Relaxed crystal structures

YUO4 (P4/mmm), relaxed in r2SCAN:
{"group": "P4/mmm", "cell": {"a": 3.766, "c": 5.346}, "sites": [["Y", "1a", 0, 0, 0], ["U", "1d", 0.5, 0.5, 0.5], ["O", "4i", 0, 0.5, 0.2609]]}

YTiNbO6 (Cm), relaxed in r2SCAN:
{"group": "Cm", "cell": {"a": 9.912, "b": 3.784, "c": 6.998, "beta": 117.66}, "sites": [["Y", "2a", 0, 0, 0], ["Ti", "2a", 0.8005, 0, 0.3512], ["Nb", "2a", 0.1592, 0, 0.6006], ["O", "2a", 0.9578, 0, 0.2865], ["O", "2a", 0.0004, 0, 0.6735], ["O", "2a", 0.6392, 0, 0.0848], ["O", "2a", 0.3308, 0, 0.8675], ["O", "2a", 0.2624, 0, 0.385], ["O", "2a", 0.6851, 0, 0.5514]]}

Y2UO6 (P-3m1), relaxed in r2SCAN:
{"group": "P-3m1", "cell": {"a": 3.834, "c": 9.036}, "sites": [["U", "1a", 0, 0, 0], ["Y", "2d", "1/3", "2/3", 0.3441], ["O", "2c", 0, 0, 0.2173], ["O", "2d", "1/3", "2/3", 0.0626], ["O", "2d", "1/3", "2/3", 0.5944]]}

YAcUO6 (P3m1), relaxed in r2SCAN:
{"group": "P3m1", "cell": {"a": 3.944, "c": 9.432}, "sites": [["U", "1a", 0, 0, 0], ["Y", "1b", "1/3", "2/3", 0.3216], ["Ac", "1c", "2/3", "1/3", 0.6459], ["O", "1a", 0, 0, 0.2043], ["O", "1a", 0, 0, 0.7905], ["O", "1b", "1/3", "2/3", 0.0571], ["O", "1c", "2/3", "1/3", 0.9454], ["O", "1c", "2/3", "1/3", 0.375], ["O", "1b", "1/3", "2/3", 0.5613]]}

YPaO4 (P4/mmm), relaxed in r2SCAN:
{"group": "P4/mmm", "cell": {"a": 3.79, "c": 5.367}, "sites": [["Y", "1a", 0, 0, 0], ["Pa", "1d", 0.5, 0.5, 0.5], ["O", "4i", 0, 0.5, 0.2597]]}

YNpO4 (R-3m), relaxed in r2SCAN:
{"group": "R-3m", "cell": {"a": 3.851, "c": 17.806}, "sites": [["Np", "3a", 0, 0, 0], ["Y", "3b", 0, 0, 0.5], ["O", "6c", 0, 0, 0.1188], ["O", "6c", 0, 0, 0.3687]]}
